Relaxed surfaces of Te2As15S16Br15 (P1)

Miller indices refer to the conventional cell with roughly a = 8.2 Å, b = 7.9 Å, c = 18.1 Å, alpha = 89.8°, beta = 94.1°, gamma = 89.6°. A slab's termination, or an adsorbate's site, needn't be the most stable one. Unless it was free, the lattice is the bulk crystal's, which may come from another functional.

A (102) slab (30 As, 30 Br, 32 S and 4 Te atoms), relaxed in r2SCAN+rVV10 with the first 32 atoms held:
96
Lattice="8.036 0 0 0.0603 25.7912 0 0 0 23.9909" pbc="T T F"
S 0.327 12.458 10.324
S 0.342 25.367 10.312
S 1.899 6.002 10.372
S 5.896 6.002 10.354
S 4.345 12.424 10.419
S 1.888 18.904 10.354
S 6.057 18.889 10.353
S 4.226 25.371 10.378
Br 0.042 3.224 10.834
Br 0.218 15.927 10.781
Br 4.12 15.875 10.758
Br 4.106 3.176 10.858
Br 2.075 9.621 10.853
Br 6.117 9.666 10.867
Br 2.072 22.476 10.861
Br 6.104 22.561 10.884
Br 4.181 20.41 13.107
Br 6.168 1.045 13.193
Te 1.916 1.181 13.206
Br 0.045 7.504 13.212
Br 4.053 7.549 13.232
Br 6.183 13.968 13.246
Br 0.14 20.357 13.186
Br 2.16 13.975 13.256
S 8.075 23.97 13.642
S 2.339 4.634 13.71
S 6.277 4.631 13.736
S 3.938 11.096 13.726
S 7.985 11.108 13.712
S 2.347 17.507 13.692
S 6.362 17.541 13.706
S 3.996 24.07 13.734
Br 4.111 14.523 7.141
Br 0.006 1.613 7.245
Br 0.088 14.439 7.194
Br 6.195 20.936 7.164
Te 1.907 21.059 7.189
Br 4.036 1.647 7.272
Br 2.103 8.115 7.287
Br 6.111 8.095 7.286
S 8.05 18.055 7.633
S 3.875 5.213 7.737
S 7.916 5.223 7.725
S 2.299 11.623 7.734
S 6.303 11.653 7.742
S 3.931 18.165 7.747
S 2.337 24.539 7.718
S 6.297 24.533 7.755
As 7.858 20.051 8.738
As 2.614 0.595 9.038
As 6.728 0.562 9.042
As 7.471 7.011 9.048
As 6.778 13.51 8.998
As 1.614 17.128 9.004
As 5.663 17.246 9.044
As 3.499 19.999 9.032
As 0.79 23.452 8.98
As 1.43 4.181 9.067
As 5.436 4.163 9.061
As 3.469 7.012 9.061
As 0.745 10.565 9.059
As 4.765 10.59 9.06
Te 2.704 13.63 9.121
As 4.73 23.545 9.106
As 7.862 0.163 14.757
As 3.531 0.087 15.049
As 0.812 3.526 14.977
As 6.776 6.435 15.033
As 2.65 6.464 15.04
As 3.522 12.908 15.029
As 7.535 12.908 15.017
As 0.802 16.485 15.024
As 4.813 16.491 15.016
As 6.83 19.396 14.97
As 1.648 23.012 15.01
As 5.738 23.17 15.003
As 4.743 3.628 15.111
As 5.494 10.048 15.059
As 1.489 10.062 15.067
Te 2.787 19.543 15.086
S 0.346 5.482 16.308
S 1.948 11.903 16.348
S 5.959 11.9 16.332
S 0.376 18.351 16.307
S 1.951 24.805 16.339
S 4.241 5.479 16.363
S 4.41 18.302 16.39
S 6.036 24.779 16.372
Br 4.061 21.618 16.718
Br 0.24 21.839 16.732
Br 0.126 9.109 16.841
Br 4.159 9.095 16.847
Br 2.137 15.515 16.829
Br 6.161 15.549 16.839
Br 2.083 2.597 16.851
Br 6.132 2.689 16.865

A (102) slab (30 As, 30 Br, 32 S and 4 Te atoms), relaxed in r2SCAN+rVV10 with the first 32 atoms held:
96
Lattice="8.036 0 0 0.0603 25.7912 0 0 0 26.2457" pbc="T T F"
As 7.778 0.12 11.117
As 0.802 3.503 11.226
As 3.494 0.109 11.322
As 6.776 6.44 11.333
As 2.636 6.472 11.344
As 5.503 10.048 11.339
As 1.501 10.068 11.341
As 3.531 12.902 11.339
As 7.535 12.9 11.324
As 0.794 16.465 11.326
As 4.828 16.491 11.325
As 6.83 19.391 11.266
As 1.651 23.019 11.275
As 5.703 23.117 11.292
As 4.714 3.639 11.368
Te 2.764 19.502 11.363
S 0.34 5.465 12.584
S 1.957 11.891 12.644
S 5.954 11.891 12.627
S 0.385 18.347 12.596
S 1.946 24.793 12.626
S 6.116 24.778 12.625
S 4.224 5.469 12.65
S 4.403 18.313 12.692
Br 4.178 21.764 13.03
Br 2.07 2.573 13.133
Br 0.1 9.113 13.107
Br 4.165 9.065 13.13
Br 2.133 15.51 13.125
Br 6.175 15.555 13.139
Br 0.276 21.816 13.053
Br 6.102 2.659 13.156
Br 5.68 22.156 7.725
Br 0.375 2.896 7.846
Br 3.732 2.34 8.213
Te 1.857 0.784 9.094
Br 4.283 20.633 9.394
Br 0.047 7.494 9.546
Br 6.186 13.903 9.549
Br 0.259 20.321 9.53
Br 6.156 0.955 9.599
Br 4.068 7.527 9.585
Br 2.177 13.915 9.556
S 0.143 24.057 9.869
S 2.295 4.687 9.985
S 3.926 11.07 10.033
S 7.979 11.082 10.021
S 2.372 17.501 10.022
S 6.355 17.548 9.992
S 6.306 4.619 10.055
S 4.01 24.084 10.061
Br 4.223 0.405 15.301
Br 0.168 0.364 15.402
Te 2.091 6.984 15.367
Br 0.08 13.168 15.385
Br 4.003 13.618 15.529
Br 6.126 6.885 15.59
Br 2.161 19.769 15.56
Br 6.173 19.786 15.579
S 2.392 23.189 15.82
S 7.993 3.99 15.907
S 3.981 16.979 15.911
S 6.487 23.261 15.85
S 3.925 4.11 15.997
S 2.505 10.529 15.955
S 6.071 10.585 16.101
S 8.007 16.626 16.153
As 0.976 8.943 16.743
As 6.887 25.097 17.136
As 1.513 2.97 17.247
As 7.59 5.784 17.231
As 6.71 12.481 17.215
As 7.701 18.368 17.249
As 0.851 22.138 17.19
As 4.969 22.186 17.165
Te 2.791 25.15 17.173
As 5.53 3.03 17.252
As 4.366 9.845 17.312
As 3.796 18.891 17.34
As 3.449 5.857 17.365
As 2.226 12.409 17.389
As 5.33 15.833 17.437
As 2.783 15.852 17.533
S 0.292 11.585 18.529
S 0.445 24.059 18.462
S 4.464 24.056 18.528
S 1.859 4.735 18.629
S 6.065 4.737 18.62
S 5.802 17.668 18.649
S 2.372 17.75 18.714
S 3.908 11.53 18.754
Br 1.779 8.362 18.921
Br 0.175 1.807 18.975
Br 4.17 1.9 18.998
Br 2.217 21.285 19.033
Br 6.252 21.343 19.049

A (100) slab (30 As, 30 Br, 32 S and 4 Te atoms), relaxed in r2SCAN+rVV10 with the first 48 atoms held:
96
Lattice="8.036 0 0 -0.0563 18.4188 0 0 0 29.4235" pbc="T T F"
S 2.289 3.886 11.343
S 6.304 3.902 11.376
S 2.283 13.1 11.371
S 6.221 13.081 11.389
As 0.746 11.448 11.566
As 0.736 2.224 11.685
As 4.769 2.245 11.7
As 4.657 11.46 11.762
Br 2.075 0.33 12.433
Br 2.014 9.503 12.413
Br 6.117 0.355 12.474
Br 6.045 9.553 12.486
Br 0.082 6.382 12.807
Br 4.122 6.474 12.781
Br -0.011 15.606 12.855
Br 3.997 15.628 12.899
As 6.772 4.489 13.539
As 2.579 13.63 13.582
As 6.719 13.613 13.553
Te 2.706 4.511 13.684
S 4.345 2.744 13.923
S 0.327 2.831 13.872
S 4.168 12.019 13.925
S 0.284 12.059 13.872
S -0.019 8.836 15.499
S 3.937 8.852 15.634
S 3.881 18.007 15.577
S 7.929 18.025 15.574
As 1.593 7.244 15.9
As 1.445 16.368 15.913
As 5.447 16.354 15.899
As 5.645 7.307 15.976
Br 4.12 5.15 16.42
Br 0.218 5.174 16.472
Br 4.108 14.444 16.623
Br 0.044 14.496 16.637
Br 6.17 11.308 17.017
Br 2.16 2.083 17.088
Br 6.183 2.084 17.075
Te 1.918 11.402 17.116
As 7.535 0.115 17.738
As 7.78 9.547 17.656
As 3.531 0.107 17.751
As 3.496 9.405 17.804
S 1.888 7.716 18.078
S 6.057 7.706 18.068
S 1.901 16.909 18.088
S 5.898 16.921 18.075
S 7.976 8.237 7.152
S 3.832 17.495 7.19
S 7.873 17.509 7.187
S 3.882 8.245 7.278
As 1.352 15.813 7.535
As 5.363 15.804 7.536
As 1.472 6.563 7.589
As 5.48 6.614 7.659
Br 4.014 13.885 8.114
Br 7.991 13.926 8.118
Br 0.109 4.604 8.179
Br 4.119 4.659 8.284
Br 2.084 1.531 8.744
Br 6.089 1.518 8.735
Br 6.074 10.718 8.665
Te 1.899 10.897 8.742
As 7.592 8.863 9.308
As 7.385 17.979 9.348
As 3.369 8.851 9.413
As 3.371 17.973 9.355
S 1.801 7.139 9.741
S 6.014 7.16 9.746
S 1.82 16.324 9.694
S 5.833 16.331 9.69
S 2.317 4.453 19.534
S 6.36 4.504 19.659
S 2.37 13.68 19.733
S 6.315 13.666 19.771
As 0.815 2.773 19.961
As 4.858 2.819 20.025
As 0.839 12.032 19.981
As 4.761 12.045 20.183
Br 2.15 0.934 20.782
Br 2.101 10.095 20.831
Br 6.176 0.977 20.871
Br 6.142 10.146 20.918
Br 0.15 7.01 21.202
Br 4.215 7.112 21.16
Br 0.088 16.211 21.209
Br 4.088 16.224 21.232
As 6.825 5.095 21.79
Te 2.705 5.159 21.859
As 2.686 14.293 21.912
As 6.826 14.25 21.911
S 4.317 3.404 22.236
S 0.384 3.453 22.159
S 4.242 12.649 22.323
S 0.358 12.682 22.285

A (001) slab (15 As, 15 Br, 16 S and 2 Te atoms), relaxed in r2SCAN+rVV10 with the first 28 atoms held:
48
Lattice="8.036 0 0 0.0583 8.3904 0 0 0 34.0804" pbc="T T F"
Te 1.857 1.787 11.648
Br 6.11 1.682 11.735
Br 2.012 5.351 13.205
Br 6.043 5.428 13.16
As 7.72 2.193 13.537
As 3.436 2.331 13.689
S 3.877 0.126 14.086
S 8.015 8.381 14.092
S 1.827 2.483 15.393
S 5.997 2.472 15.403
As 1.532 0.276 15.708
As 5.584 0.357 15.651
Br 0.08 5.52 16.346
Br 4.12 5.501 16.253
Br 4.059 0.644 17.834
Br 0.157 0.698 17.813
As 6.77 6.114 18.286
Te 2.704 6.26 18.275
S 2.287 3.88 18.731
S 6.301 3.914 18.717
S 0.325 6.328 19.964
S 4.343 6.372 20.055
As 0.733 4.102 20.413
As 4.767 4.119 20.393
Br 2.1 1.091 20.941
Br 6.122 1.078 20.939
Br 6.115 4.755 22.333
Br 2.073 4.713 22.356
Br 8.077 6.225 7.18
Br 4.047 6.276 7.178
As 2.645 6.799 9.08
As 6.737 6.764 9.112
S 2.271 4.577 9.532
S 6.235 4.574 9.546
S 0.239 7.013 10.761
S 4.172 7.045 10.786
As 0.709 4.743 11.168
As 4.659 4.864 11.173
As 3.449 1.606 22.929
As 7.471 1.599 22.919
S 3.983 7.812 23.309
S 8.013 7.809 23.305
S 1.902 1.859 24.602
S 5.921 1.857 24.592
As 1.502 8.062 25.009
As 5.519 8.062 25.003
Br 0.073 0.143 26.933
Br 4.1 0.138 26.935

A (101) slab (30 As, 30 Br, 32 S and 4 Te atoms), relaxed in r2SCAN+rVV10 with the first 48 atoms held:
96
Lattice="8.036 0 0 0.002 20.7803 0 0 0 30.0047" pbc="T T F"
Br 2.016 2.195 11.382
Br 6.059 2.235 11.409
S 0.268 5.065 11.692
S 4.286 5.005 11.773
As 1.534 9.92 11.77
As 5.586 10.009 11.815
As 7.722 12.735 12.45
As 3.438 12.665 12.643
S 2.283 17.378 12.685
S 6.221 17.368 12.709
Br 8.025 20.269 13.033
Br 4.062 8.212 13.089
Br 0.159 8.256 13.127
Br 3.997 20.307 13.065
As 0.746 15.943 13.528
S 1.829 11.229 13.574
S 5.999 11.216 13.569
As 4.657 16.034 13.702
S 7.927 2.798 14.548
As 6.719 18.726 14.474
As 2.579 18.753 14.495
S 3.879 2.782 14.558
Br 2.102 5.675 14.936
Br 6.124 5.67 14.924
Br 2.014 14.505 15.087
Br 6.045 14.58 15.134
S 0.284 17.432 15.393
As 1.443 1.418 15.526
As 5.445 1.399 15.518
S 4.168 17.417 15.457
As 3.473 4.132 16.339
As 7.477 4.135 16.324
S 2.289 8.932 16.369
S 6.304 8.96 16.393
Br 4.122 11.88 16.643
Br 0.082 11.807 16.704
Br 0.044 20.776 16.942
Br 4.108 20.723 16.951
S 1.899 2.789 17.298
S 5.896 2.794 17.281
As 0.736 7.548 17.352
As 4.769 7.574 17.357
As 6.772 10.369 18.136
S 8.017 15.137 18.18
Te 2.706 10.447 18.26
S 3.937 15.206 18.297
Br 6.17 18.011 18.574
Te 1.918 18.137 18.626
S 3.848 19.69 7.11
S 7.877 19.703 7.104
Br 2.043 1.786 7.522
Br 6.048 1.772 7.524
As 1.362 18.295 8.104
As 5.378 18.287 8.112
As 3.386 0.224 8.9
As 7.397 0.226 8.895
S 2.238 5.019 8.976
S 6.241 5.04 8.989
Br 4.049 7.961 9.238
Br 0.024 7.867 9.265
Br 4.017 16.771 9.409
Br 8.002 16.811 9.4
As 0.685 3.624 9.939
As 4.703 3.644 9.948
S 1.827 19.644 9.87
S 5.837 19.647 9.871
As 6.72 6.456 10.729
S 7.956 11.212 10.754
Te 2.647 6.539 10.888
S 3.879 11.284 10.872
Br 6.112 14.084 11.15
Te 1.852 14.196 11.192
Br 2.08 6.116 18.787
Br 6.122 6.149 18.813
S 0.316 8.976 19.114
S 4.352 8.918 19.181
As 1.594 13.827 19.215
As 5.668 13.97 19.286
As 7.903 16.745 19.795
S 2.334 0.54 20.126
S 6.329 0.539 20.147
As 3.547 16.55 20.085
Br 0.089 3.45 20.438
Br 4.096 3.451 20.431
Br 3.972 11.977 20.439
Br 0.173 12.2 20.517
S 1.895 15.162 21.005
S 5.926 15.113 21.054
As 0.81 19.945 21.103
As 4.78 19.985 21.187
As 2.72 1.978 21.847
As 6.812 1.949 21.859
Br 2.116 18.491 22.578
Br 6.147 18.558 22.588
S 4.269 0.638 22.888
S 0.337 0.655 22.875

A (10-1) slab (30 As, 30 Br, 32 S and 4 Te atoms), relaxed in r2SCAN+rVV10 with the first 54 atoms held:
96
Lattice="8.036 0 0 -0.1146 19.6845 0 0 0 31.1898" pbc="T T F"
As 1.328 13.223 11.441
As 5.33 13.217 11.422
S 4.172 18.41 11.678
S 0.154 18.51 11.669
S 3.765 14.85 11.833
S 7.812 14.868 11.838
As 6.714 0.468 12.072
Te 2.647 0.426 12.213
Br 0.023 2.492 12.215
Br 4.064 2.587 12.23
Br 1.956 5.484 13.185
As 0.688 7.605 13.245
Br 5.987 5.499 13.273
As 4.599 7.533 13.427
S 1.784 12.789 13.639
S 5.781 12.805 13.632
S 2.224 9.184 13.771
S 6.163 9.159 13.78
As 3.358 14.395 14.021
As 7.362 14.408 14.014
Br 1.987 16.466 14.262
Br 6.01 16.472 14.251
Br 0.045 19.526 15.018
Br 3.947 19.526 14.961
As 1.534 1.958 15.38
As 5.586 1.982 15.477
S 4.109 7.12 15.623
S 0.225 7.178 15.592
S 7.958 3.569 15.694
S 3.879 3.526 15.823
As 2.521 8.723 15.998
As 6.661 8.72 15.964
Br 3.938 10.823 16.229
Br 7.967 10.821 16.18
Br 1.96 13.845 17.134
Br 6.002 13.85 17.181
As 0.621 15.877 17.262
As 4.655 15.889 17.284
S 5.999 1.454 17.54
S 1.829 1.459 17.553
S 2.174 17.527 17.659
S 6.189 17.528 17.695
As 7.722 3.296 17.949
As 3.438 3.104 18.023
Br 6.112 5.161 18.12
Te 1.86 5.205 18.249
Br -0.014 8.208 19.131
Br 4.05 8.167 19.096
As 1.386 10.21 19.272
As 5.388 10.204 19.253
S 4.23 15.396 19.509
S 0.212 15.497 19.5
S 3.823 11.837 19.664
S 7.871 11.855 19.669
Br 0.101 2.723 7.33
Br 4.082 2.743 7.447
As 1.451 4.787 7.597
As 5.453 4.801 7.69
S 7.94 6.483 7.855
S 3.839 6.441 7.997
Br 1.902 16.93 9.21
Br 5.942 16.921 9.298
As 0.542 18.922 9.45
As 4.578 18.932 9.476
S 1.758 4.451 9.799
S 5.99 4.462 9.807
S 2.197 0.895 9.851
S 6.217 0.889 9.885
As 7.594 6.226 10.09
As 3.341 6.144 10.203
Br 6.032 8.152 10.272
Te 1.843 8.269 10.446
Br 3.976 11.233 11.156
Br 7.95 11.276 11.2
As 6.657 17.144 19.879
Te 2.578 17.104 19.985
Br 0.013 19.105 20.154
Br 4.042 19.209 20.182
Br 2.059 2.38 21.051
Br 6.094 2.385 21.127
As 0.779 4.494 21.143
As 4.716 4.428 21.286
S 1.86 9.805 21.476
S 5.85 9.816 21.467
S 2.326 6.09 21.579
S 6.282 6.065 21.591
As 3.413 11.438 21.848
As 7.413 11.443 21.842
Br 2.07 13.514 22.058
Br 6.076 13.491 22.052
S 0.306 4.105 23.466
S 4.218 4.066 23.48
As 2.672 5.743 23.813
As 6.785 5.71 23.785
Br 0.066 7.757 23.943
Br 4.07 7.754 23.978

A (10-2) slab (30 As, 30 Br, 32 S and 4 Te atoms), relaxed in r2SCAN+rVV10 with the first 32 atoms held:
96
Lattice="8.036 0 0 -0.1729 24.0104 0 0 0 25.5373" pbc="T T F"
As 2.463 9.711 11.007
As 6.603 9.72 10.974
As 3.3 15.718 10.989
As 7.304 15.733 10.986
As 6.541 21.796 11.024
As 3.379 3.739 11.089
As 7.663 3.944 11.081
Te 2.475 21.71 11.143
Br -0.15 23.663 11.819
Br 6.053 5.652 11.851
Br 3.88 11.62 11.91
Br 7.908 11.636 11.863
Br 1.929 17.597 11.891
Br 5.951 17.606 11.883
Br 3.891 23.747 11.864
Te 1.801 5.651 11.987
Br 3.889 20.261 13.55
Br -0.013 20.243 13.604
Br 1.956 2.165 13.712
Br 5.987 2.15 13.799
Br 3.992 8.175 13.755
Br 7.963 8.203 13.801
Br 1.902 14.182 13.752
Br 5.944 14.172 13.798
As 0.688 4.15 14.46
As 0.563 16.062 14.535
As 4.599 4.022 14.609
As 1.328 10.049 14.587
As 5.33 10.049 14.567
As 4.597 16.066 14.561
As 1.362 22.125 14.637
As 5.413 22.117 14.736
Br 1.915 7.689 7.227
Br 1.83 19.688 7.246
Br 0.107 1.48 7.288
Br -0.078 13.637 7.297
Br 3.945 13.644 7.279
Br 5.869 19.649 7.326
Br 4.08 1.46 7.375
Br 5.902 7.612 7.367
As 0.547 9.46 8.134
As 0.477 21.505 8.131
As 1.468 3.338 8.206
As 4.526 9.407 8.204
As 1.288 15.429 8.177
As 5.3 15.435 8.173
As 4.509 21.504 8.16
As 5.487 3.299 8.314
S 7.953 4.853 9.007
S 2.024 22.927 9.049
S 3.852 4.764 9.116
S 2.061 10.888 9.094
S 6.075 10.86 9.09
S 3.76 16.874 9.092
S 7.788 16.877 9.09
S 6.033 22.913 9.093
S 0.132 8.325 10.067
S 4.036 8.307 10.137
S 1.746 14.306 10.098
S 5.75 14.313 10.097
S 4.096 20.277 10.059
S 0.077 20.374 10.079
S 1.766 2.299 10.184
S 5.984 2.315 10.211
S 2.224 5.494 15.437
S 6.165 5.461 15.442
S 2.08 17.558 15.43
S 7.849 23.581 15.443
S 3.778 11.498 15.451
S 7.83 11.508 15.466
S 6.117 17.506 15.476
S 3.718 23.512 15.53
S 5.731 20.892 16.448
S 0.214 3.009 16.542
S 1.81 8.979 16.545
S 5.797 8.994 16.54
S 4.101 14.869 16.495
S 0.133 14.96 16.513
S 1.733 20.964 16.545
S 4.092 2.954 16.564
As 2.54 4.408 17.429
As 6.676 4.384 17.384
As 3.363 10.421 17.397
As 7.363 10.426 17.398
As 6.565 16.397 17.395
Te 2.471 16.357 17.482
As 3.36 22.377 17.459
As 7.743 22.798 17.605
Br 7.982 6.279 18.228
Br 6.027 12.303 18.249
Br 6.213 0.36 18.313
Br 3.947 6.272 18.263
Br 2.018 12.317 18.274
Br -0.087 18.171 18.301
Br 3.95 18.3 18.307
Te 1.921 0.177 18.554
